Relaxed surfaces of BiAuO3 (Pnma)

Miller indices refer to the conventional cell with roughly a = 7.7 Å, b = 7.0 Å, c = 5.8 Å. A slab's termination, or an adsorbate's site, needn't be the most stable one. Unless it was free, the lattice is the bulk crystal's, which may come from another functional.

A (100) slab (8 Au, 8 Bi and 24 O atoms), relaxed in r2SCAN+rVV10:
40
Lattice="5.5901 0 0 0 6.935 0 0 0 27.4537" pbc="T T F"
O 1.782 0.303 7.285
O 1.782 3.165 7.285
Bi 2.868 5.201 7.481
O 4.709 1.734 7.625
Au 0.011 0.01 8.11
Au 0.011 3.458 8.11
O 0.886 5.201 8.627
Bi 2.716 1.734 8.788
O 3.845 3.839 8.983
O 3.845 6.564 8.983
O 1.035 0.323 10.965
O 1.035 3.145 10.965
Bi 5.481 5.201 11.179
O 3.671 1.734 11.346
Au 2.786 0.001 11.861
Au 2.786 3.467 11.861
O 1.907 5.201 12.384
Bi 0.09 1.734 12.546
O 4.533 3.797 12.762
O 4.533 6.605 12.762
O 1.738 0.33 14.692
O 1.738 3.138 14.692
Bi 2.885 5.201 14.908
O 4.703 1.734 15.069
Au 5.581 -0.001 15.593
Au 5.581 3.468 15.593
O 0.876 5.201 16.108
Bi 2.686 1.734 16.274
O 3.83 3.79 16.489
O 3.83 6.612 16.489
O 1.05 0.371 18.47
O 1.05 3.096 18.47
Bi 5.511 5.201 18.666
O 3.681 1.734 18.827
Au 2.806 3.477 19.344
Au 2.806 6.925 19.344
O 1.914 5.201 19.829
Bi 0.073 1.734 19.972
O 4.577 3.77 20.168
O 4.577 6.632 20.168
